Relaxed structures from a DFT study of these cases:
- N on O's site with added H near the interface of amorphous HfO2 on amorphous In3GaZn2O8
- N on O's site near the interface of amorphous HfO2 on amorphous In3GaZn2O8

They can include metastable forms and reference structures, such as a clean host or a free molecule. Learned potentials proposed many of the starting structures, and made any amorphous part.

A periodic cell (Ga10HHf40In30NO159Zn20, charge +1, net moment 1 μB), relaxed in r2SCAN:
261
Lattice="11 0 0 0 11 0 0 0 26.6804" pbc="T T T"
O 7.928 0.964 0.03
O 4.364 5.728 0.335
In 1.744 9.25 0.267
O 5.065 0.023 0.543
Ga 0.891 4.06 0.779
O 3.491 8.268 0.754
In 9.683 1.827 0.942
O 10.578 5.401 0.938
Zn 5.129 1.909 1.008
O 0.4 7.827 1.159
O 7.01 5.296 1.445
Zn 6.944 7.415 1.437
O 7.505 9.612 1.461
O 8.889 7.317 1.628
In 9.689 9.37 1.807
In 2.001 0.955 1.927
O 0.635 2.592 1.981
O 1.968 5.043 2.039
In 4.88 9.517 1.982
O 0.8 10.236 1.977
In 3.69 6.513 2.108
Zn 7.284 0.42 2.15
O 3.612 2.235 2.337
In 8.9 5.25 2.326
Ga 0.754 6.468 2.41
O 9.305 0.401 2.472
Zn 5.943 4.124 2.492
O 6.378 2.256 2.56
O 9.149 3.185 2.759
O 5.413 7.618 2.775
O 3.22 10.489 3.037
Zn 3.05 3.819 3.297
O 2.145 7.341 3.315
O 4.607 5.039 3.494
O 5.925 10.696 3.492
Zn 4.51 1.015 3.687
O 10.555 5.869 3.679
In 1.65 9.27 3.78
O 10.337 9.097 3.917
Zn 7.771 2.372 3.953
In 10.964 3.435 3.995
O 7.904 5.619 4.229
In 10.06 0.167 4.47
O 0.719 1.433 4.553
In 9.282 7.361 4.645
In 5.809 6.586 4.655
O 1.908 3.923 4.897
O 7.33 8.071 4.914
O 8.127 0.683 4.972
In 6.745 9.951 5.292
O 3.932 1.686 5.351
O 7.074 3.054 5.649
O 9.8 3.753 5.674
Ga 8.055 4.639 5.841
O 3.916 6.955 5.754
O 1.869 9.144 5.865
In 2.041 2.128 6.172
O 4.79 9.749 6.223
In 2.63 5.413 6.251
O 6.241 5.42 6.324
H 0.524 0.201 6.51
O 9.884 7.9 6.547
Ga 3.456 8.505 6.621
O 10.606 10.889 6.585
Ga 4.334 0.469 6.741
Zn 5.428 3.507 6.748
In 7.654 1.437 6.972
Zn 0.357 8.986 7.07
O 7.491 10.36 7.212
O 3.669 4.026 7.387
O 0.98 5.631 7.433
N 2.628 0.377 7.546
O 5.608 1.557 7.458
O 8.698 5.339 7.475
In 10.501 4.063 7.709
O 0.87 2.433 7.921
Ga 9.048 7.098 7.931
O 9.111 2.296 8.108
Zn 6.442 5.984 8.132
O 2.997 8.141 8.416
In 10.316 0.555 8.642
O 7.459 7.602 8.723
O 6.311 4.005 8.756
O 0.527 9.719 8.897
Zn 1.318 6.673 9.038
In 7.016 9.735 9.113
O 10.312 7.031 9.266
Zn 5.403 1.347 9.448
In 2.672 10.056 9.366
Zn 1.944 2.169 9.494
In 4.308 4.417 9.481
O 4.896 10.431 9.574
O 7.277 1.162 9.737
O 5.283 6.356 9.708
In 7.994 3.344 9.778
O 10.001 4.264 9.817
O 9.072 10.043 9.751
O 3.912 2.438 9.863
O 2.652 5.612 10.133
Ga 10.498 8.771 10.303
O 10.441 1.263 10.553
In 3.701 7.381 10.573
O 2.236 0.567 10.69
Ga 9.738 5.931 10.8
O 1.215 7.794 10.765
In 6.927 7.069 11.023
O 6.526 9.089 11.106
O 1.594 3.043 11.232
O 7.94 5.272 11.154
In 8.55 0.586 11.299
O 9.1 7.682 11.336
O 3.411 9.174 11.502
Ga 5.051 10.133 11.573
In 10.563 3.083 11.72
O 8.455 2.712 11.795
Zn 0.761 0.389 11.907
In 3.533 1.97 11.955
O 4.005 4.091 12.079
In 2.016 4.892 12.071
O 10.82 9.682 12.065
O 5.374 0.902 12.207
O 10.826 5.27 12.178
O 5.2 6.827 12.428
In 1.351 8.331 12.796
Zn 8.049 4.274 12.925
O 8.002 10.649 13.023
In 9.102 8.786 13.127
O 10.741 1.485 13.184
Ga 4.941 5.166 13.206
O 2.235 6.482 13.444
O 2.525 0.972 13.521
O 5.13 9.854 13.625
O 6.366 4.172 13.748
O 1.163 3.893 13.923
O 10.656 7.566 13.928
Zn 5.774 8.027 13.93
O 7.633 7.644 13.991
Hf 6.321 0.406 14.207
O 9.239 4.63 14.399
Hf 0.048 5.65 14.397
Zn 3.333 10.383 14.357
Zn 9.756 0.706 14.75
Hf 1.144 2.041 14.704
O 2.232 8.773 14.7
O 5.191 1.948 15.049
O 4.309 5.326 14.969
O 8.036 0.416 15.395
Hf 3.096 6.969 15.391
O 0.459 10.939 15.389
Zn 8.278 6.728 15.519
O 10.405 2.42 15.702
Hf 5.815 3.92 15.724
O 4.869 7.982 15.656
O 1.502 5.834 15.951
O 5.79 10.758 16.139
O 2.45 2.414 16.21
O 7.485 2.817 16.342
O 10.003 5.988 16.261
O 3.077 10.765 16.297
Hf 9.245 3.906 16.416
O 6.965 5.452 16.362
Hf 1.345 9.743 16.676
Hf 4.327 1.244 16.822
O 7.635 7.957 17.02
Hf 5.795 8.937 17.176
Hf 7.782 0.946 17.32
O 4.68 3.421 17.315
O 2.492 7.841 17.315
O 10.791 8.308 17.387
O 0.099 4.115 17.617
Hf 0.618 6.436 17.701
O 9.477 10.699 17.655
Hf 1.982 3.334 17.907
O 8.608 4.651 18.22
O 5.931 1.286 18.292
O 9.204 2.075 18.29
Hf 7.067 6.03 18.332
Hf 9.022 8.824 18.324
O 5.293 7.388 18.406
O 4.484 9.899 18.522
O 7.213 10.043 18.5
O 1.279 10.675 18.483
O 3.349 1.911 18.664
O 2.173 5.172 18.753
O 0.874 2.139 19.128
Hf 10.467 0.564 19.242
O 5.972 4.831 19.348
Hf 3.586 8.146 19.343
Hf 5.233 3.012 19.419
Hf 10.026 3.675 19.444
O 10.663 5.869 19.529
O 8.335 7.197 19.481
O 1.464 7.71 19.742
O 10 9.489 20
Hf 5.9 10.701 20.026
Hf 2.498 0.671 20.067
O 6.813 2.432 20.499
O 4.512 1.034 20.712
O 9.813 1.94 20.735
Hf 1.519 5.774 20.659
O 3.618 6.596 20.663
O 2.718 9.7 20.723
O 8.707 4.51 20.756
O 5.096 9.042 20.908
O 0.639 0.184 21.01
O 4.291 3.688 21.133
O 0.481 3.987 21.054
Hf 9.289 6.359 21.138
Hf 0.702 9.074 21.187
O 7.334 10.662 21.386
O 2.307 1.918 21.71
O 0.098 6.981 21.901
Hf 7.486 3.46 21.99
Hf 0.328 2.14 22.076
O 8.028 7.627 22.097
Hf 4.409 5.489 22.194
O 6.424 5.193 22.392
O 2.272 5.631 22.547
Hf 4.157 2.14 22.633
Hf 3.917 9.125 22.571
Hf 8.209 9.541 22.672
O 1.968 8.562 22.82
O 10.222 9.411 22.806
O 4.222 0.019 23.114
O 8.877 5.383 23.114
O 6.197 2.348 23.272
O 8.887 2.616 23.306
O 4.812 7.364 23.28
O 4.045 4.051 23.614
O 0.623 0.665 23.734
O 0.449 3.238 23.825
Hf 7.276 6.584 23.8
Hf 1.37 6.867 23.827
O 7.288 8.643 24.279
O 8.622 10.925 24.295
Hf 9.748 4.196 24.543
O 3.231 1.825 24.553
Hf 7.518 1.725 24.714
Hf 10.528 10.242 24.69
O 10.949 5.905 24.915
O 3.75 9.191 24.87
O 6.155 0.181 24.956
O 5.777 5.792 25.004
O 2.822 6.298 25.066
Hf 4.153 0.108 25.25
Hf 1.205 1.893 25.263
O 0.613 8.495 25.253
O 8.41 6.279 25.53
O 8.109 3.5 25.556
Hf 3.898 4.309 25.582
Hf 4.505 7.378 25.587
Hf 7.325 9.862 26.071
O 10.876 0.558 26.217
O 10.662 3.129 26.229
O 9.33 9.131 26.22
O 5.375 3.135 26.267
O 2.227 3.487 26.315
Zn 6.81 4.716 26.305
Hf 10.056 7.1 26.355
O 2.413 0.299 26.509
O 6.05 8.296 26.576

A periodic cell (Ga10HHf40In30NO159Zn20, charge +2), relaxed in r2SCAN:
261
Lattice="11 0 0 0 11 0 0 0 26.6804" pbc="T T T"
O 7.928 0.967 0.001
O 4.344 5.74 0.341
In 1.729 9.25 0.262
O 5.049 0.041 0.533
O 3.477 8.271 0.743
Ga 0.871 4.066 0.785
In 9.66 1.841 0.936
O 10.563 5.414 0.944
Zn 5.105 1.913 1.039
O 0.385 7.837 1.161
O 7.002 5.306 1.435
Zn 6.921 7.402 1.417
O 7.463 9.644 1.465
O 8.865 7.335 1.614
In 9.651 9.388 1.792
In 1.986 0.968 1.877
O 0.753 10.264 1.944
O 0.617 2.594 1.983
In 4.884 9.518 1.955
O 1.948 5.047 2.05
In 3.667 6.527 2.116
Zn 7.247 0.441 2.176
In 8.883 5.271 2.334
O 3.599 2.216 2.389
Ga 0.729 6.474 2.411
O 9.267 0.421 2.462
O 6.406 2.284 2.522
Zn 5.914 4.137 2.465
O 9.14 3.21 2.772
O 5.403 7.622 2.762
O 3.182 10.471 2.975
Zn 3.033 3.826 3.298
O 2.114 7.357 3.313
O 4.594 5.043 3.492
O 5.866 10.712 3.504
O 10.526 5.896 3.684
In 1.588 9.291 3.722
Zn 4.38 0.934 3.753
O 10.291 9.12 3.9
Zn 7.735 2.422 3.956
In 10.947 3.457 3.998
O 7.887 5.652 4.247
In 9.998 0.186 4.453
O 0.653 1.454 4.593
In 5.803 6.601 4.646
In 9.247 7.398 4.651
O 1.9 3.929 4.907
O 7.294 8.112 4.93
O 8.066 0.713 4.956
In 6.674 9.985 5.312
O 3.817 1.574 5.43
O 7.067 3.101 5.67
O 9.797 3.788 5.686
O 3.885 6.998 5.672
O 1.835 9.293 5.798
Ga 8.056 4.679 5.863
In 1.978 2.143 6.184
In 2.636 5.442 6.233
O 4.736 9.816 6.308
H 0.422 0.24 6.431
O 6.239 5.481 6.357
Ga 3.392 8.549 6.522
O 9.893 7.896 6.554
O 10.527 10.894 6.568
Zn 5.457 3.564 6.801
Ga 4.273 0.507 6.913
In 7.657 1.452 6.957
Zn 0.366 9.007 7.043
O 7.481 10.376 7.212
O 3.683 4.074 7.395
O 1.005 5.633 7.444
O 5.618 1.602 7.474
O 8.705 5.337 7.51
In 10.52 4.098 7.707
N 2.62 0.512 7.857
Ga 9.084 7.088 7.949
O 0.867 2.458 7.954
O 9.122 2.303 8.103
Zn 6.375 6.05 8.168
O 2.847 8.116 8.239
In 10.293 0.544 8.628
O 6.291 4.067 8.78
O 7.485 7.591 8.752
O 0.501 9.743 8.867
Zn 1.437 6.749 9
In 7.017 9.712 9.1
O 10.368 7.024 9.277
Zn 2.087 1.916 9.368
Zn 5.444 1.333 9.46
In 4.271 4.453 9.47
In 2.666 9.814 9.48
O 4.957 10.407 9.588
O 7.31 1.194 9.728
In 7.986 3.368 9.755
O 10.01 4.254 9.809
O 5.237 6.409 9.797
O 9.059 10.035 9.751
O 3.963 2.435 9.867
O 2.631 5.618 10.192
Ga 10.506 8.789 10.278
O 10.477 1.189 10.56
O 2.299 0.466 10.702
O 1.306 7.963 10.699
Ga 9.77 5.92 10.786
In 6.975 7.071 10.994
O 1.633 2.933 11.096
In 3.735 7.177 11.096
O 7.974 5.269 11.162
O 6.629 9.102 11.16
In 8.55 0.571 11.292
O 9.154 7.674 11.338
O 3.51 9.161 11.535
In 10.581 3.043 11.609
Ga 5.13 10.121 11.569
O 8.479 2.701 11.76
Zn 0.821 0.398 11.944
In 3.588 1.938 11.946
O 4.016 4.056 12.098
In 2.007 4.778 12.072
O 10.835 9.697 12.087
O 5.42 0.894 12.216
O 10.86 5.23 12.158
O 5.372 6.761 12.523
In 1.331 8.308 12.781
Zn 8.021 4.22 12.904
O 2.592 6.57 13.143
In 9.133 8.788 13.119
O 8.076 10.69 13.068
O 10.751 1.504 13.161
Ga 4.953 5.105 13.26
O 2.494 0.917 13.454
O 5.178 9.85 13.643
O 6.364 4.085 13.781
O 1.2 3.869 13.89
O 10.696 7.472 13.864
Zn 5.854 8.041 13.982
O 7.706 7.688 14.056
Hf 6.338 0.412 14.24
Zn 3.355 10.345 14.325
O 9.193 4.564 14.399
Hf 10.963 5.559 14.375
Zn 9.733 0.687 14.686
Hf 1.146 1.99 14.715
O 2.226 8.748 14.655
O 4.303 5.298 15
O 5.165 1.92 15.072
O 8.045 0.416 15.424
Hf 3.125 6.989 15.357
O 0.454 10.934 15.365
Zn 8.276 6.722 15.566
O 10.402 2.417 15.652
O 4.886 7.976 15.665
Hf 5.8 3.895 15.766
O 1.478 5.879 15.811
O 2.439 2.382 16.203
O 9.985 5.947 16.243
O 5.805 10.746 16.158
O 3.075 10.733 16.254
O 7.46 2.794 16.372
Hf 9.22 3.87 16.441
O 6.957 5.434 16.373
Hf 1.34 9.727 16.678
Hf 4.325 1.193 16.847
O 7.636 7.941 17.046
Hf 5.807 8.931 17.201
Hf 7.787 0.927 17.345
O 4.635 3.399 17.333
O 2.475 7.825 17.256
O 10.787 8.285 17.367
O 0.131 4.107 17.575
Hf 0.637 6.41 17.643
O 9.482 10.691 17.668
Hf 2.021 3.322 17.904
O 9.24 2.094 18.239
O 8.622 4.656 18.223
O 5.935 1.272 18.309
Hf 7.068 6.027 18.345
Hf 9.036 8.812 18.34
O 5.296 7.387 18.42
O 4.48 9.911 18.51
O 7.219 10.032 18.514
O 1.286 10.67 18.466
O 3.351 1.872 18.663
O 2.18 5.186 18.705
O 0.891 2.144 19.119
Hf 10.485 0.57 19.234
O 5.974 4.812 19.334
Hf 5.234 2.996 19.437
Hf 10.058 3.687 19.435
Hf 3.606 8.157 19.381
O 10.683 5.878 19.495
O 8.337 7.191 19.491
O 1.497 7.729 19.739
O 10.013 9.484 20.001
Hf 5.901 10.703 20.037
Hf 2.501 0.675 20.091
O 6.827 2.431 20.495
Hf 1.533 5.787 20.636
O 4.517 1.043 20.722
O 9.822 1.951 20.706
O 8.725 4.508 20.743
O 3.629 6.576 20.651
O 2.72 9.715 20.74
O 5.079 9.034 20.898
O 0.635 0.191 21.004
O 0.494 3.997 21.037
O 4.291 3.689 21.136
Hf 9.299 6.357 21.138
Hf 0.707 9.076 21.193
O 7.329 10.657 21.391
O 2.303 1.927 21.718
O 0.109 6.986 21.879
Hf 7.495 3.47 21.985
Hf 0.319 2.149 22.077
O 8.036 7.621 22.096
Hf 4.408 5.493 22.209
O 6.424 5.196 22.387
O 2.268 5.637 22.533
Hf 4.157 2.153 22.646
Hf 3.912 9.133 22.592
Hf 8.214 9.533 22.672
O 1.97 8.565 22.827
O 10.229 9.407 22.804
O 4.215 0.032 23.114
O 8.876 5.381 23.1
O 6.2 2.356 23.261
O 8.902 2.616 23.287
O 4.81 7.367 23.275
O 4.042 4.058 23.622
O 0.615 0.677 23.723
O 0.448 3.255 23.82
Hf 7.273 6.585 23.8
Hf 1.365 6.864 23.822
O 7.288 8.644 24.275
O 8.624 10.923 24.279
Hf 9.74 4.209 24.542
O 3.226 1.838 24.559
Hf 7.528 1.718 24.693
Hf 10.527 10.251 24.688
O 6.151 0.186 24.942
O 10.945 5.91 24.915
O 3.753 9.199 24.863
O 5.772 5.801 25.009
O 2.816 6.3 25.057
Hf 4.148 0.119 25.25
O 0.601 8.499 25.25
Hf 1.192 1.908 25.254
O 8.09 3.502 25.528
O 8.414 6.272 25.518
Hf 3.879 4.316 25.594
Hf 4.497 7.381 25.59
Hf 7.315 9.877 26.066
O 10.864 0.579 26.204
O 10.646 3.145 26.227
O 9.318 9.145 26.222
O 5.345 3.154 26.304
O 2.213 3.484 26.332
Zn 6.795 4.701 26.302
Hf 10.049 7.109 26.353
O 2.397 0.298 26.491
O 6.038 8.311 26.573

A periodic cell (Ga10HHf40In30NO159Zn20, charge +3, net moment 1 μB), relaxed in r2SCAN:
261
Lattice="11 0 0 0 11 0 0 0 26.6804" pbc="T T T"
O 7.871 0.936 0.019
O 4.311 5.739 0.329
In 1.701 9.26 0.261
O 5.036 0.018 0.533
Ga 0.816 4.104 0.711
O 3.444 8.259 0.729
In 9.6 1.842 0.933
O 10.486 5.411 0.903
Zn 4.971 1.889 1.063
O 0.359 7.8 1.127
O 6.947 5.337 1.423
Zn 6.884 7.428 1.443
O 7.406 9.617 1.474
O 8.822 7.348 1.615
In 9.625 9.39 1.791
O 0.52 2.65 1.875
O 0.688 10.21 1.92
In 1.812 0.972 2.014
O 1.897 5.026 2.029
In 4.798 9.505 1.961
Zn 7.165 0.445 2.111
In 3.633 6.501 2.11
In 8.828 5.274 2.309
O 3.505 2.174 2.414
Zn 5.869 4.114 2.401
Ga 0.7 6.465 2.389
O 9.175 0.4 2.466
O 6.337 2.26 2.532
O 9.045 3.206 2.734
O 5.359 7.611 2.765
O 3.108 10.433 2.961
Zn 2.983 3.805 3.309
O 2.086 7.327 3.293
O 4.564 5.003 3.477
O 5.804 10.72 3.486
O 10.494 5.862 3.652
In 1.54 9.245 3.731
Zn 4.274 0.886 3.775
In 10.908 3.502 3.864
O 10.254 9.089 3.899
Zn 7.682 2.375 3.959
O 0.628 1.347 4.106
O 7.89 5.619 4.256
In 9.947 0.143 4.511
In 5.775 6.557 4.649
In 9.219 7.381 4.666
O 1.825 3.795 4.9
O 7.255 8.083 4.897
O 8.01 0.692 4.98
In 6.637 9.958 5.291
O 3.491 1.406 5.429
O 9.849 3.65 5.636
O 7.087 3.082 5.713
O 3.87 6.893 5.678
Ga 8.14 4.623 5.844
O 1.859 9.201 5.776
In 1.514 1.756 5.949
In 2.652 5.272 6.219
O 4.712 9.761 6.269
O 6.299 5.463 6.376
O 10.811 0.155 6.46
O 9.885 7.957 6.542
Ga 3.387 8.453 6.531
Ga 4.215 0.461 6.831
Zn 5.542 3.59 6.86
Zn 0.299 9.204 6.919
In 7.643 1.403 7.018
O 7.438 10.334 7.202
O 5.546 1.586 7.383
O 8.839 5.323 7.428
O 3.853 4.187 7.485
O 1.058 5.534 7.464
H 1.951 10.918 7.509
In 10.593 4.011 7.688
O 0.983 2.311 7.9
Ga 9.172 7.059 7.939
N 2.757 0.266 8.034
O 9.151 2.328 8.061
Zn 6.391 6.042 8.193
O 2.913 8.086 8.28
In 10.357 0.564 8.514
O 6.355 4.061 8.788
O 7.558 7.524 8.752
O 0.513 9.74 8.823
Zn 1.516 6.728 8.972
In 7.047 9.623 9.093
O 10.458 7.007 9.273
Zn 5.449 1.269 9.411
Zn 2.156 1.87 9.406
O 7.332 1.218 9.641
In 4.339 4.429 9.572
O 5.041 10.349 9.633
In 2.671 9.691 9.662
O 9.071 10.021 9.699
In 8.041 3.352 9.753
O 10.07 4.235 9.788
O 4.022 2.402 9.888
O 5.305 6.392 9.851
O 2.672 5.626 10.229
Ga 10.521 8.79 10.228
O 10.477 1.184 10.474
O 1.399 8.045 10.686
O 2.352 0.419 10.804
Ga 9.829 5.893 10.779
In 7.035 7.031 11.035
O 1.688 2.93 11.141
In 8.556 0.54 11.223
O 8.037 5.226 11.176
In 3.798 7.139 11.164
O 6.734 9.078 11.204
O 9.197 7.638 11.312
In 10.633 3.01 11.573
O 3.62 9.121 11.624
Ga 5.23 10.1 11.605
Zn 0.764 0.354 11.843
O 8.523 2.658 11.753
In 3.625 1.901 11.951
O 10.818 9.66 12.047
O 4.098 4.057 12.085
In 2.059 4.752 12.104
O 5.512 0.894 12.226
O 10.906 5.216 12.166
O 5.431 6.745 12.57
In 1.343 8.319 12.789
Zn 8.066 4.164 12.908
O 10.856 1.502 13.126
In 9.135 8.77 13.086
O 8.171 10.722 13.078
O 2.603 6.575 13.163
Ga 5.02 5.079 13.278
O 2.686 0.984 13.588
O 5.273 9.857 13.673
O 1.255 3.901 13.946
O 6.441 4.11 13.858
O 10.713 7.473 13.863
Zn 5.904 8.037 14.022
O 7.75 7.652 14.066
Hf 6.385 0.475 14.216
Zn 3.429 10.325 14.325
O 9.26 4.502 14.404
Hf 10.99 5.564 14.363
Zn 9.782 0.664 14.611
Hf 1.223 1.987 14.667
O 2.257 8.753 14.655
O 4.307 5.295 14.995
O 5.235 1.971 15.123
Hf 3.144 6.988 15.345
O 0.484 10.898 15.323
O 8.071 0.615 15.394
Zn 8.277 6.721 15.614
O 10.482 2.351 15.667
O 4.886 7.998 15.683
Hf 5.803 3.948 15.827
O 1.472 5.925 15.823
O 2.472 2.356 16.221
O 5.873 10.786 16.159
O 9.967 5.915 16.283
O 3.131 10.701 16.271
Hf 9.348 3.786 16.385
O 6.856 5.555 16.431
O 7.492 2.921 16.488
Hf 1.367 9.736 16.65
Hf 4.319 1.216 16.835
O 7.612 8.025 17.031
Hf 5.78 9.016 17.192
Hf 7.78 0.967 17.339
O 2.499 7.834 17.285
O 4.58 3.464 17.369
O 10.789 8.302 17.354
O 0.164 4.109 17.582
Hf 0.66 6.438 17.657
O 9.468 10.734 17.653
Hf 2.074 3.334 17.897
O 8.671 4.725 18.192
O 5.924 1.304 18.291
O 9.247 2.148 18.251
Hf 9.038 8.847 18.315
Hf 6.936 6.179 18.354
O 5.288 7.428 18.445
O 1.289 10.685 18.45
O 4.47 9.937 18.531
O 7.215 10.072 18.53
O 3.364 1.871 18.668
O 2.183 5.209 18.714
O 0.913 2.159 19.119
Hf 10.501 0.575 19.223
O 6.089 4.768 19.311
Hf 5.229 2.985 19.444
Hf 3.553 8.185 19.37
Hf 10.153 3.668 19.466
O 10.659 5.855 19.48
O 8.344 7.2 19.456
O 1.454 7.725 19.721
O 10.004 9.512 19.981
Hf 2.507 0.669 20.083
Hf 5.912 10.725 20.06
O 6.816 2.396 20.504
Hf 1.528 5.795 20.64
O 3.614 6.606 20.646
O 4.511 1.055 20.728
O 9.854 1.944 20.71
O 8.73 4.466 20.697
O 2.707 9.697 20.724
O 5.086 9.069 20.92
O 0.645 0.18 20.999
O 0.518 3.994 21.046
O 4.281 3.711 21.115
Hf 9.271 6.333 21.123
Hf 0.681 9.079 21.193
O 7.34 10.682 21.407
O 2.301 1.924 21.711
O 0.075 6.976 21.86
Hf 7.489 3.47 21.972
Hf 0.332 2.124 22.098
O 8.018 7.611 22.075
Hf 4.386 5.504 22.21
O 6.401 5.197 22.356
O 2.254 5.649 22.529
Hf 4.14 2.156 22.649
Hf 3.898 9.136 22.591
Hf 8.198 9.522 22.664
O 1.948 8.561 22.813
O 10.211 9.41 22.796
O 4.169 0.038 23.118
O 8.835 5.352 23.06
O 6.18 2.364 23.257
O 8.87 2.602 23.283
O 4.803 7.367 23.272
O 4.024 4.059 23.608
O 0.602 0.668 23.733
O 0.427 3.248 23.81
Hf 7.235 6.576 23.779
Hf 1.337 6.869 23.819
O 7.256 8.635 24.259
O 8.588 10.909 24.283
Hf 9.709 4.191 24.528
O 3.21 1.853 24.569
Hf 7.491 1.709 24.679
Hf 10.495 10.25 24.695
O 6.11 0.182 24.929
O 10.909 5.907 24.89
O 3.729 9.194 24.859
O 5.736 5.785 24.993
O 2.789 6.304 25.046
O 0.565 8.498 25.24
Hf 4.102 0.118 25.26
Hf 1.165 1.897 25.278
O 8.045 3.485 25.524
O 8.38 6.255 25.486
Hf 3.855 4.31 25.581
Hf 4.465 7.376 25.587
Hf 7.27 9.866 26.035
O 10.814 0.573 26.208
O 10.587 3.132 26.18
O 9.273 9.14 26.222
O 2.16 3.523 26.28
Zn 6.768 4.704 26.289
Hf 10.013 7.109 26.326
O 5.293 3.159 26.363
O 2.358 0.315 26.51
O 6.026 8.294 26.563
